Relaxed surfaces of CsBa11La4Zn8Au24 (P6/mmm)

Miller indices refer to the conventional cell with roughly a = 9.4 Å, c = 17.0 Å. A slab's termination, or an adsorbate's site, needn't be the most stable one. Unless it was free, the lattice is the bulk crystal's, which may come from another functional.

A (10-12) slab with Au12Ba7CsZn4 beyond the crystal's formula (Au60Ba29Cs3La8Zn20), relaxed in r2SCAN:
120
Lattice="9.449 0 0 0 23.572 0 0 0 29.7854" pbc="T T F"
Zn 0 3.705 8.391
Cs 0 12.256 8.494
Zn 4.724 15.796 8.645
Au 4.724 3.719 8.705
Au 2.45 9.573 8.741
Au 6.999 9.573 8.741
Ba 4.724 0.354 8.863
Ba 2.386 6.146 8.873
Ba 7.063 6.146 8.873
Au 0 15.839 8.897
Au 2.245 21.702 8.947
Au 7.204 21.702 8.947
Ba 4.724 12.198 9.026
La 0 0.368 9.132
Ba 2.303 18.188 9.15
Ba 7.146 18.188 9.15
Au 2.176 2.716 9.263
Au 7.273 2.716 9.263
Zn 4.724 8.755 9.425
Au 0 8.531 9.515
Au 2.545 14.807 9.541
Au 6.904 14.807 9.541
Au 4.724 20.615 9.771
Zn 0 20.875 9.858
Au 4.724 6.811 11.153
Au 2.261 0.697 11.288
Au 7.188 0.697 11.288
Zn 0 6.763 11.362
Au 2.471 12.762 11.524
Au 6.978 12.762 11.524
Au 0 18.963 11.609
Zn 4.724 18.844 11.669
Ba 0 3.31 11.884
Ba 4.724 3.315 11.924
Ba 2.366 9.33 11.969
Ba 7.083 9.33 11.969
La 2.406 21.145 11.989
La 7.043 21.145 11.989
Ba 0 15.354 12.109
Ba 4.724 15.364 12.052
Au 2.249 5.847 12.224
Au 7.2 5.847 12.224
Zn 0 23.264 12.158
Zn 4.724 11.834 12.392
Au 4.724 23.348 12.36
Au 0 11.819 12.551
Au 2.452 17.995 12.61
Au 6.997 17.995 12.61
Au 0 21.524 14.075
Zn 4.724 21.471 14.189
Au 2.236 3.881 14.355
Au 7.213 3.881 14.355
Zn 0 9.97 14.384
Au 4.724 10.194 14.386
Au 2.451 16.055 14.666
Au 6.998 16.055 14.666
Ba 2.341 0.488 14.819
Ba 7.108 0.488 14.819
Ba 0 6.527 14.893
Cs 4.724 6.527 14.893
La 0 18.313 14.893
La 4.724 18.313 14.893
Ba 2.341 12.567 14.966
Ba 7.108 12.567 14.966
Au 2.451 20.571 15.119
Au 6.998 20.571 15.119
Au 4.724 2.861 15.399
Zn 0 3.085 15.402
Au 2.236 9.174 15.43
Au 7.213 9.174 15.43
Zn 4.724 15.155 15.596
Au 0 15.103 15.71
Au 0 1.236 17.234
Au 2.452 18.632 17.175
Au 6.997 18.632 17.175
Zn 4.724 1.221 17.394
Au 4.724 13.278 17.426
Au 2.249 7.207 17.562
Au 7.2 7.207 17.562
Zn 0 13.363 17.627
Ba 0 21.273 17.676
Ba 4.724 21.263 17.734
Ba 2.366 3.725 17.816
Ba 7.083 3.725 17.816
La 2.406 15.481 17.796
La 7.043 15.481 17.796
Ba 0 9.745 17.902
Ba 4.724 9.74 17.862
Zn 4.724 17.783 18.117
Au 0 17.664 18.176
Au 2.471 0.293 18.262
Au 6.978 0.293 18.262
Zn 0 6.292 18.424
Au 2.261 12.358 18.497
Au 7.188 12.358 18.497
Au 4.724 6.244 18.633
Zn 0 15.752 19.927
Au 4.724 16.012 20.014
Au 2.545 21.82 20.244
Au 6.904 21.82 20.244
Au 0 4.524 20.27
Zn 4.724 4.3 20.36
Au 2.176 10.339 20.523
Au 7.273 10.339 20.523
Ba 2.303 18.439 20.635
Ba 7.146 18.439 20.635
La 0 12.687 20.653
Ba 4.724 0.857 20.759
Au 2.245 14.925 20.838
Au 7.204 14.925 20.838
Ba 2.386 6.909 20.912
Ba 7.063 6.909 20.912
Ba 4.724 12.701 20.923
Au 0 20.788 20.888
Au 2.45 3.482 21.044
Au 6.999 3.482 21.044
Au 4.724 9.336 21.081
Zn 4.724 20.831 21.14
Cs 0 0.799 21.292
Zn 0 9.35 21.394

A (10-12) slab with Au10Ba6Cs2La2Zn4 beyond the crystal's formula (Au58Ba28Cs4La10Zn20), relaxed in r2SCAN:
120
Lattice="9.449 0 0 0 23.572 0 0 0 34.0476" pbc="T T F"
Cs 0 0.074 8.099
Zn 0 18.366 10.493
Au 2.416 0.684 10.85
Au 7.033 0.684 10.85
Au 2.289 12.127 10.828
Au 7.16 12.127 10.828
Zn 4.724 6.862 11.011
Ba 0 14.631 10.981
Au 0 6.761 11.081
Ba 4.724 3.201 11.21
Ba 4.724 14.578 11.23
Ba 2.368 20.701 11.206
Ba 7.081 20.701 11.206
La 2.322 8.874 11.254
La 7.127 8.874 11.254
Zn 0 11.182 11.385
Zn 4.724 23.293 11.43
Ba 0 3.187 11.493
Au 2.088 17.171 11.458
Au 7.361 17.171 11.458
Au 4.724 11.036 11.555
Au 0 23.092 11.678
Au 2.519 5.822 11.865
Au 6.93 5.822 11.865
Zn 4.724 9.144 13.306
Au 0 9.341 13.273
Au 4.724 21.537 13.401
Au 2.246 15.161 13.495
Au 7.203 15.161 13.495
Zn 0 21.314 13.553
Au 2.458 3.809 13.847
Au 6.991 3.809 13.847
Ba 0 17.875 14.013
Cs 4.724 17.863 13.974
La 0 6.139 14.146
La 4.724 6.062 14.134
Ba 2.366 11.81 14.081
Ba 7.083 11.81 14.081
Ba 2.374 0.353 14.154
Ba 7.075 0.353 14.154
Au 2.452 8.335 14.305
Au 6.997 8.335 14.305
Zn 0 14.395 14.536
Au 4.724 14.221 14.606
Au 2.25 20.537 14.56
Au 7.199 20.537 14.56
Zn 4.724 2.928 14.794
Au 0 2.883 14.905
Au 2.452 6.404 16.377
Au 6.997 6.404 16.377
Au 0 12.577 16.386
Zn 4.724 12.57 16.622
Au 2.24 18.547 16.605
Au 7.209 18.547 16.605
Au 4.724 1.105 16.655
Zn 0 1.066 16.767
Ba 4.724 9.007 16.94
La 2.362 3.264 17.024
La 7.087 3.264 17.024
Ba 0 9.023 16.974
Ba 2.362 15.05 17.024
Ba 7.087 15.05 17.024
Ba 0 21.093 17.108
Ba 4.724 21.077 17.073
Zn 4.724 5.461 17.28
Au 0 5.422 17.393
Au 2.485 11.553 17.443
Au 6.964 11.553 17.443
Zn 0 17.529 17.426
Au 2.272 0.124 17.671
Au 7.177 0.124 17.671
Au 4.724 17.522 17.662
Au 4.724 3.644 19.143
Zn 0 3.599 19.253
Au 0 15.878 19.442
Au 2.474 9.563 19.488
Au 6.975 9.563 19.488
Zn 4.724 15.705 19.512
Au 2.272 21.764 19.742
Au 7.177 21.764 19.742
La 4.724 0.389 19.902
La 0 0.466 19.913
Ba 2.35 6.175 19.894
Ba 7.099 6.175 19.894
Ba 4.724 12.225 20.035
Ba 2.358 18.289 19.966
Ba 7.091 18.289 19.966
Cs 0 12.237 20.074
Au 2.267 2.719 20.2
Au 7.182 2.719 20.2
Zn 4.724 8.785 20.495
Au 0 8.562 20.646
Au 2.478 14.938 20.553
Au 6.971 14.938 20.553
Zn 0 20.955 20.742
Au 4.724 20.759 20.775
Au 2.206 0.706 22.183
Au 7.243 0.706 22.183
Au 4.724 7.007 22.369
Au 0 19.064 22.492
Ba 4.724 3.34 22.555
Zn 0 6.806 22.617
Au 2.636 12.928 22.59
Au 6.813 12.928 22.59
Zn 4.724 18.917 22.663
Ba 0 3.327 22.837
Ba 2.357 9.399 22.842
Ba 7.092 9.399 22.842
Ba 0 15.521 22.817
La 2.402 21.225 22.794
La 7.047 21.225 22.794
Zn 0 23.237 23.036
Au 4.724 23.338 22.967
Ba 4.724 15.468 23.067
Au 2.309 5.843 23.198
Au 7.14 5.843 23.198
Au 2.436 17.972 23.22
Au 7.013 17.972 23.22
Zn 4.724 11.733 23.555
Cs 4.724 6.454 25.949

A (10-12) slab with Au4Ba7Cs beyond the crystal's formula (Au52Ba29Cs3La8Zn16), relaxed in r2SCAN:
108
Lattice="9.449 0 0 0 23.572 0 0 0 28.5706" pbc="T T F"
Ba 4.724 6.343 8.136
Cs 4.724 17.863 8.119
Au 2.436 3.916 8.419
Au 7.013 3.916 8.419
Ba 2.344 11.727 8.375
Ba 7.105 11.727 8.375
Ba 0 18.208 8.496
Ba 2.35 0.367 8.63
Ba 7.099 0.367 8.63
La 0 5.966 8.762
Au 2.067 8.433 8.83
Au 7.382 8.433 8.83
Zn 0 14.517 8.752
Au 4.724 14.068 8.9
Zn 4.724 3.002 9.101
Au 2.265 20.608 9.057
Au 7.184 20.608 9.057
Au 0 2.789 9.248
Au 0 12.588 10.466
Au 2.47 6.385 10.717
Au 6.979 6.385 10.717
Zn 4.724 12.389 10.806
Au 4.724 1.077 10.885
Au 2.249 18.444 10.884
Au 7.2 18.444 10.884
Zn 0 0.983 11.094
Ba 4.724 8.978 11.267
Ba 2.364 15.007 11.305
Ba 7.085 15.007 11.305
La 2.336 3.252 11.427
La 7.113 3.252 11.427
Ba 0 9.015 11.427
Ba 0 21.113 11.44
Ba 4.724 21.067 11.477
Zn 4.724 5.464 11.564
Au 2.443 11.507 11.644
Au 7.006 11.507 11.644
Au 0 5.418 11.803
Zn 0 17.546 11.775
Au 4.724 17.503 11.921
Au 2.294 0.127 11.991
Au 7.155 0.127 11.991
Au 4.724 3.662 13.474
Zn 0 3.569 13.642
Zn 4.724 15.617 13.714
Au 0 15.839 13.701
Au 2.502 9.564 13.773
Au 6.947 9.564 13.773
Au 2.286 21.734 14.013
Au 7.163 21.734 14.013
Ba 2.38 6.19 14.245
Ba 7.069 6.19 14.245
La 0 0.423 14.285
La 4.724 0.423 14.285
Cs 0 12.209 14.285
Ba 4.724 12.209 14.285
Ba 2.38 18.228 14.325
Ba 7.069 18.228 14.325
Au 2.286 2.684 14.558
Au 7.163 2.684 14.558
Au 2.502 14.854 14.798
Au 6.947 14.854 14.798
Au 0 8.579 14.87
Zn 4.724 8.801 14.857
Zn 0 20.849 14.929
Au 4.724 20.756 15.096
Au 2.294 0.719 16.58
Au 7.155 0.719 16.58
Au 4.724 6.915 16.649
Zn 0 6.872 16.795
Au 0 19 16.768
Au 2.443 12.911 16.927
Au 7.006 12.911 16.927
Zn 4.724 18.954 17.007
Ba 0 3.305 17.131
Ba 4.724 3.351 17.094
Ba 0 15.403 17.144
La 2.336 21.166 17.143
La 7.113 21.166 17.143
Ba 2.364 9.411 17.266
Ba 7.085 9.411 17.266
Ba 4.724 15.44 17.303
Zn 0 23.435 17.477
Au 2.249 5.974 17.686
Au 7.2 5.974 17.686
Au 4.724 23.341 17.686
Zn 4.724 12.029 17.764
Au 2.47 18.032 17.853
Au 6.979 18.032 17.853
Au 0 11.83 18.105
Au 0 21.629 19.323
Au 2.265 3.81 19.513
Au 7.184 3.81 19.513
Zn 4.724 21.416 19.47
Au 4.724 10.35 19.671
Au 2.067 15.985 19.741
Au 7.382 15.985 19.741
Zn 0 9.901 19.819
La 0 18.452 19.809
Ba 2.35 0.479 19.941
Ba 7.099 0.479 19.941
Ba 0 6.21 20.075
Ba 2.344 12.691 20.195
Ba 7.105 12.691 20.195
Au 2.436 20.502 20.151
Au 7.013 20.502 20.151
Ba 4.724 18.074 20.434
Cs 4.724 6.555 20.451

A (10-12) slab with Au10Ba6Cs2La2Zn2 beyond the crystal's formula (Au58Ba28Cs4La10Zn18), relaxed in r2SCAN:
118
Lattice="9.449 0 0 0 23.572 0 0 0 34.0476" pbc="T T F"
Cs 0 0.293 8.075
Au 2.411 0.663 10.84
Au 7.038 0.663 10.84
Au 2.287 12.164 10.852
Au 7.161 12.164 10.852
Zn 4.724 6.879 11.022
Ba 0 14.702 11.02
Au 0 6.773 11.082
Ba 4.724 3.197 11.214
Ba 2.369 20.677 11.222
Ba 7.08 20.677 11.222
La 2.316 8.891 11.264
La 7.133 8.891 11.264
Ba 4.724 14.584 11.267
Zn 0 11.236 11.429
Zn 4.724 23.279 11.403
Ba 0 3.189 11.514
Au 2.208 17.177 11.493
Au 7.241 17.177 11.493
Au 4.724 11.049 11.561
Au 0 23.032 11.616
Au 2.52 5.833 11.867
Au 6.929 5.833 11.867
Zn 4.724 9.148 13.305
Au 0 9.354 13.277
Au 4.724 21.528 13.377
Au 2.224 15.18 13.526
Au 7.225 15.18 13.526
Zn 0 21.316 13.533
Au 2.459 3.818 13.848
Au 6.99 3.818 13.848
Ba 0 17.868 13.962
Cs 4.724 17.878 13.959
Ba 2.374 0.361 14.143
Ba 7.075 0.361 14.143
La 0 6.148 14.149
La 4.724 6.065 14.137
Ba 2.372 11.811 14.107
Ba 7.077 11.811 14.107
Au 2.453 8.34 14.31
Au 6.996 8.34 14.31
Zn 0 14.367 14.532
Au 4.724 14.213 14.621
Au 2.249 20.544 14.55
Au 7.2 20.544 14.55
Zn 4.724 2.936 14.798
Au 0 2.889 14.909
Au 2.452 6.406 16.381
Au 6.996 6.406 16.381
Au 0 12.565 16.416
Au 2.233 18.543 16.568
Au 7.216 18.543 16.568
Au 4.724 1.105 16.651
Zn 4.724 12.581 16.661
Zn 0 1.065 16.765
La 2.362 3.264 17.024
La 7.087 3.264 17.024
Ba 0 9.022 16.979
Ba 4.724 9.011 16.952
Ba 2.362 15.05 17.024
Ba 7.087 15.05 17.024
Ba 0 21.088 17.096
Ba 4.724 21.077 17.068
Zn 4.724 5.463 17.282
Au 0 5.423 17.397
Zn 0 17.519 17.386
Au 2.492 11.556 17.48
Au 6.957 11.556 17.48
Au 4.724 17.534 17.631
Au 2.272 0.122 17.667
Au 7.177 0.122 17.667
Au 4.724 3.638 19.139
Zn 0 3.592 19.25
Au 0 15.887 19.426
Au 2.475 9.556 19.497
Au 6.974 9.556 19.497
Zn 4.724 15.732 19.516
Au 2.272 21.759 19.737
Au 7.177 21.759 19.737
La 4.724 0.379 19.898
La 0 0.462 19.91
Ba 2.35 6.167 19.905
Ba 7.099 6.167 19.905
Ba 2.353 18.289 19.941
Ba 7.096 18.289 19.941
Cs 0 12.221 20.089
Ba 4.724 12.231 20.086
Au 2.266 2.709 20.199
Au 7.183 2.709 20.199
Zn 4.724 8.783 20.515
Au 2.501 14.92 20.521
Au 6.948 14.92 20.521
Au 0 8.572 20.671
Zn 0 20.951 20.742
Au 4.724 20.746 20.77
Au 2.205 0.695 22.181
Au 7.244 0.695 22.181
Au 4.724 7.068 22.432
Ba 4.724 3.338 22.533
Au 0 19.05 22.486
Zn 0 6.82 22.645
Au 2.516 12.923 22.555
Au 6.933 12.923 22.555
Zn 4.724 18.863 22.619
Ba 0 3.331 22.834
Ba 2.355 9.422 22.825
Ba 7.093 9.422 22.825
Ba 0 15.516 22.781
La 2.408 21.208 22.784
La 7.041 21.208 22.784
Ba 4.724 15.397 23.027
Zn 0 23.221 23.026
Au 4.724 23.326 22.965
Au 2.314 5.865 23.207
Au 7.135 5.865 23.207
Au 2.437 17.935 23.196
Au 7.012 17.935 23.196
Cs 4.724 6.234 25.972

A (10-12) slab with Au10Ba7CsZn2 beyond the crystal's formula (Au58Ba29Cs3La8Zn18), relaxed in r2SCAN:
116
Lattice="9.449 0 0 0 23.572 0 0 0 29.2608" pbc="T T F"
Cs 0 12.241 8.234
Au 2.446 9.507 8.44
Au 7.003 9.507 8.44
Zn 4.724 15.829 8.355
Au 0 15.874 8.603
Ba 4.724 0.456 8.698
Ba 2.335 6.103 8.698
Ba 7.114 6.103 8.698
Ba 4.724 12.18 8.747
Au 2.245 21.807 8.744
Au 7.204 21.807 8.744
La 0 0.464 8.916
Ba 2.3 18.236 8.871
Ba 7.149 18.236 8.871
Zn 4.724 8.652 9.054
Au 2.215 2.774 9.167
Au 7.234 2.774 9.167
Au 0 8.456 9.217
Au 2.543 14.829 9.236
Au 6.905 14.829 9.236
Au 4.724 20.685 9.522
Zn 0 20.966 9.628
Au 4.724 6.751 10.832
Au 2.251 0.709 11.095
Au 7.198 0.709 11.095
Zn 0 6.786 11.157
Au 2.473 12.78 11.223
Au 6.976 12.78 11.223
Au 0 19 11.336
Zn 4.724 18.85 11.368
Ba 0 3.326 11.657
Ba 4.724 3.319 11.694
Ba 2.382 9.335 11.671
Ba 7.067 9.335 11.671
Ba 4.724 15.382 11.746
Ba 0 15.374 11.809
La 2.417 21.131 11.77
La 7.032 21.131 11.77
Zn 0 23.278 11.926
Au 2.258 5.844 11.984
Au 7.191 5.844 11.984
Zn 4.724 11.86 12.121
Au 4.724 23.361 12.139
Au 0 11.813 12.245
Au 2.451 18.006 12.324
Au 6.998 18.006 12.324
Au 0 21.531 13.846
Zn 4.724 21.487 13.981
Au 2.237 3.879 14.112
Au 7.212 3.879 14.112
Zn 0 9.954 14.073
Au 4.724 10.2 14.102
Au 2.45 16.057 14.363
Au 6.999 16.057 14.363
Ba 2.336 0.488 14.61
Ba 7.113 0.488 14.61
Ba 0 6.527 14.63
Cs 4.724 6.527 14.63
La 0 18.313 14.63
La 4.724 18.313 14.63
Ba 2.336 12.567 14.651
Ba 7.113 12.567 14.651
Au 2.45 20.57 14.897
Au 6.999 20.57 14.897
Au 2.237 9.176 15.149
Au 7.212 9.176 15.149
Au 4.724 2.855 15.158
Zn 0 3.101 15.187
Zn 4.724 15.14 15.28
Au 0 15.095 15.414
Au 2.451 18.621 16.937
Au 6.998 18.621 16.937
Au 0 1.242 17.016
Zn 4.724 1.195 17.14
Au 4.724 13.266 17.122
Au 2.258 7.21 17.276
Au 7.191 7.21 17.276
Zn 0 13.349 17.334
La 2.417 15.496 17.491
La 7.032 15.496 17.491
Ba 4.724 21.245 17.515
Ba 0 21.253 17.452
Ba 2.382 3.72 17.59
Ba 7.067 3.72 17.59
Ba 0 9.729 17.604
Ba 4.724 9.736 17.567
Au 0 17.626 17.925
Zn 4.724 17.777 17.893
Au 2.473 0.274 18.038
Au 6.976 0.274 18.038
Zn 0 6.268 18.104
Au 2.251 12.346 18.165
Au 7.198 12.346 18.165
Au 4.724 6.304 18.429
Zn 0 15.66 19.632
Au 4.724 15.942 19.739
Au 0 4.599 20.044
Au 2.543 21.798 20.025
Au 6.905 21.798 20.025
Au 2.215 10.281 20.093
Au 7.234 10.281 20.093
Zn 4.724 4.403 20.207
La 0 12.591 20.345
Ba 2.3 18.39 20.39
Ba 7.149 18.39 20.39
Ba 4.724 0.875 20.514
Au 2.245 14.82 20.517
Au 7.204 14.82 20.517
Ba 2.335 6.952 20.563
Ba 7.114 6.952 20.563
Ba 4.724 12.599 20.562
Au 0 20.753 20.658
Au 2.446 3.548 20.821
Au 7.003 3.548 20.821
Zn 4.724 20.798 20.906
Cs 0 0.814 21.027

A (10-12) slab with Au36Ba21CsLa2Zn12 beyond the crystal's formula (Au60Ba32Cs2La6Zn20), relaxed in r2SCAN:
120
Lattice="9.449 0 0 0 23.572 0 0 0 29.5762" pbc="T T F"
Au 0 12.528 8.467
Zn 4.724 12.67 8.475
Zn 0 0.939 8.644
Ba 2.434 3.224 8.571
Ba 7.015 3.224 8.571
Au 2.439 6.681 8.582
Au 7.01 6.681 8.582
Au 4.724 0.742 8.736
Ba 4.724 9.113 8.711
Au 2.291 18.526 8.802
Au 7.158 18.526 8.802
Ba 2.282 15.009 8.945
Ba 7.167 15.009 8.945
Ba 0 9.079 8.959
Ba 0 20.991 9.019
Au 2.534 11.592 9.233
Au 6.915 11.592 9.233
Ba 4.724 20.917 9.208
Au 0 5.507 9.325
Zn 4.724 5.728 9.264
Zn 0 17.571 9.364
Au 4.724 17.402 9.538
Au 2.196 0.022 9.56
Au 7.253 0.022 9.56
Zn 0 3.507 10.978
Au 4.724 3.712 10.976
Au 2.496 9.504 11.246
Au 6.953 9.504 11.246
Zn 4.724 15.566 11.321
Au 0 15.847 11.324
Au 2.279 21.676 11.631
Au 7.17 21.676 11.631
La 0 0.395 11.814
La 4.724 0.427 11.836
Ba 2.339 6.117 11.783
Ba 7.11 6.117 11.783
Ba 4.724 12.179 11.834
Au 2.268 2.643 11.95
Au 7.181 2.643 11.95
Cs 0 12.18 11.896
Ba 2.372 18.208 12.027
Ba 7.077 18.208 12.027
Au 0 8.545 12.347
Zn 4.724 8.7 12.262
Au 2.482 14.842 12.364
Au 6.967 14.842 12.364
Zn 0 20.823 12.595
Au 4.724 20.742 12.689
Au 2.281 0.708 14.038
Au 7.168 0.708 14.038
Au 4.724 6.866 14.078
Zn 0 6.87 14.322
Au 2.486 12.878 14.449
Au 6.963 12.878 14.449
Au 0 19.002 14.477
Ba 0 3.315 14.639
Zn 4.724 18.972 14.625
Ba 4.724 3.328 14.65
Ba 2.362 9.368 14.788
Ba 7.087 9.368 14.788
La 2.362 21.154 14.788
La 7.087 21.154 14.788
Ba 0 15.408 14.926
Ba 4.724 15.421 14.937
Zn 0 23.336 14.951
Au 2.238 5.859 15.128
Au 7.211 5.859 15.128
Au 4.724 23.307 15.099
Zn 4.724 11.866 15.254
Au 0 11.87 15.498
Au 2.443 18.028 15.538
Au 7.006 18.028 15.538
Au 0 21.567 16.887
Zn 4.724 21.486 16.981
Au 2.243 3.895 17.212
Au 7.206 3.895 17.212
Au 4.724 10.192 17.23
Zn 0 10.037 17.315
Ba 2.352 0.528 17.549
Ba 7.096 0.528 17.549
Au 2.456 16.093 17.627
Au 6.993 16.093 17.627
Ba 0 6.557 17.743
Cs 4.724 6.557 17.681
La 0 18.309 17.74
Ba 2.385 12.619 17.794
Ba 7.064 12.619 17.794
La 4.724 18.341 17.763
Au 2.446 20.633 17.946
Au 7.003 20.633 17.946
Au 4.724 2.889 18.253
Zn 0 3.17 18.255
Au 2.229 9.232 18.33
Au 7.22 9.232 18.33
Au 0 15.024 18.6
Zn 4.724 15.23 18.598
Au 0 1.335 20.038
Au 2.529 18.714 20.017
Au 6.92 18.714 20.017
Zn 4.724 1.165 20.212
Au 2.19 7.145 20.344
Au 7.259 7.145 20.344
Zn 0 13.009 20.312
Au 4.724 13.229 20.251
Ba 0 21.391 20.369
Ba 2.442 3.727 20.632
Ba 7.007 3.727 20.632
Ba 4.724 9.658 20.617
Ba 4.724 21.317 20.557
Au 2.434 0.211 20.774
Au 7.015 0.211 20.774
Au 0 17.994 20.84
Ba 0 9.623 20.865
Zn 4.724 17.797 20.932
Au 2.285 12.056 20.994
Au 7.164 12.056 20.994
Ba 2.291 15.512 21.005
Ba 7.158 15.512 21.005
Zn 0 6.067 21.102
Au 4.724 6.208 21.109

A (10-12) slab with Ba5CsLa2Zn16 beyond the crystal's formula (Au48Ba27Cs3La10Zn32), relaxed in r2SCAN:
120
Lattice="9.449 0 0 0 23.572 0 0 0 29.7854" pbc="T T F"
Zn 4.724 3.439 8.502
Zn 0 3.495 8.481
Cs 0 12.203 8.506
Zn 2.354 9.37 8.737
Zn 7.095 9.37 8.737
Zn 4.724 15.721 8.666
Zn 0 15.744 8.785
Ba 2.371 5.972 8.862
Ba 7.078 5.972 8.862
La 0 0.369 9.007
Ba 4.724 12.246 9.028
Au 2.358 2.635 9.147
Au 7.091 2.635 9.147
Zn 2.324 21.78 9.056
Zn 7.125 21.78 9.056
Ba 2.354 18.277 9.158
Ba 7.095 18.277 9.158
La 4.724 0.324 9.284
Au 0 8.541 9.377
Zn 4.724 8.819 9.383
Au 2.383 14.923 9.503
Au 7.066 14.923 9.503
Au 4.724 20.847 9.821
Zn 0 20.973 9.843
Au 4.724 6.783 11.048
Au 2.255 0.608 11.18
Au 7.194 0.608 11.18
Zn 0 6.803 11.296
Au 2.474 12.777 11.458
Au 6.975 12.777 11.458
Au 0 18.954 11.533
Zn 4.724 18.907 11.623
Ba 0 3.283 11.876
Ba 4.724 3.311 11.978
Ba 2.398 9.322 12.017
Ba 7.051 9.322 12.017
Ba 4.724 15.392 12.023
Ba 0 15.34 12.132
La 2.399 21.134 12.081
La 7.05 21.134 12.081
Zn 0 23.23 12.07
Au 2.238 5.85 12.206
Au 7.211 5.85 12.206
Zn 4.724 11.889 12.394
Au 4.724 23.342 12.397
Au 0 11.811 12.515
Au 2.457 18.002 12.574
Au 6.992 18.002 12.574
Au 0 21.558 14.104
Au 2.223 3.883 14.343
Au 7.226 3.883 14.343
Zn 4.724 21.529 14.293
Zn 0 9.965 14.358
Au 4.724 10.206 14.372
Au 2.448 16.061 14.616
Au 7.001 16.061 14.616
Ba 2.324 0.497 14.828
Ba 7.125 0.497 14.828
Ba 0 6.527 14.893
Cs 4.724 6.527 14.893
La 0 18.313 14.893
La 4.724 18.313 14.893
Ba 2.324 12.558 14.957
Ba 7.125 12.558 14.957
Au 2.448 20.566 15.169
Au 7.001 20.566 15.169
Au 4.724 2.848 15.413
Zn 0 3.09 15.428
Au 2.223 9.172 15.442
Au 7.226 9.172 15.442
Zn 4.724 15.098 15.492
Au 0 15.069 15.682
Au 2.457 18.624 17.211
Au 6.992 18.624 17.211
Au 0 1.244 17.27
Zn 4.724 1.166 17.392
Au 4.724 13.285 17.389
Au 2.238 7.205 17.579
Au 7.211 7.205 17.579
Zn 0 13.397 17.715
La 2.399 15.493 17.705
La 7.05 15.493 17.705
Ba 0 21.287 17.654
Ba 2.398 3.733 17.768
Ba 7.051 3.733 17.768
Ba 4.724 9.744 17.807
Ba 4.724 21.235 17.763
Ba 0 9.772 17.909
Zn 4.724 17.72 18.162
Au 2.474 0.278 18.327
Au 6.975 0.278 18.327
Au 0 17.673 18.252
Zn 0 6.252 18.49
Au 2.255 12.447 18.605
Au 7.194 12.447 18.605
Au 4.724 6.272 18.738
Zn 0 15.653 19.942
Au 4.724 15.78 19.964
Au 2.383 21.704 20.282
Au 7.066 21.704 20.282
Zn 4.724 4.236 20.402
Au 0 4.514 20.409
La 4.724 12.731 20.501
Au 2.358 10.42 20.638
Au 7.091 10.42 20.638
Ba 2.354 18.35 20.627
Ba 7.095 18.35 20.627
Zn 2.324 14.847 20.729
Zn 7.125 14.847 20.729
Ba 4.724 0.809 20.757
La 0 12.686 20.778
Ba 2.371 7.083 20.923
Ba 7.078 7.083 20.923
Zn 2.354 3.685 21.048
Zn 7.095 3.685 21.048
Zn 0 20.882 21
Zn 4.724 20.905 21.119
Cs 0 0.851 21.28
Zn 0 9.56 21.305
Zn 4.724 9.616 21.283
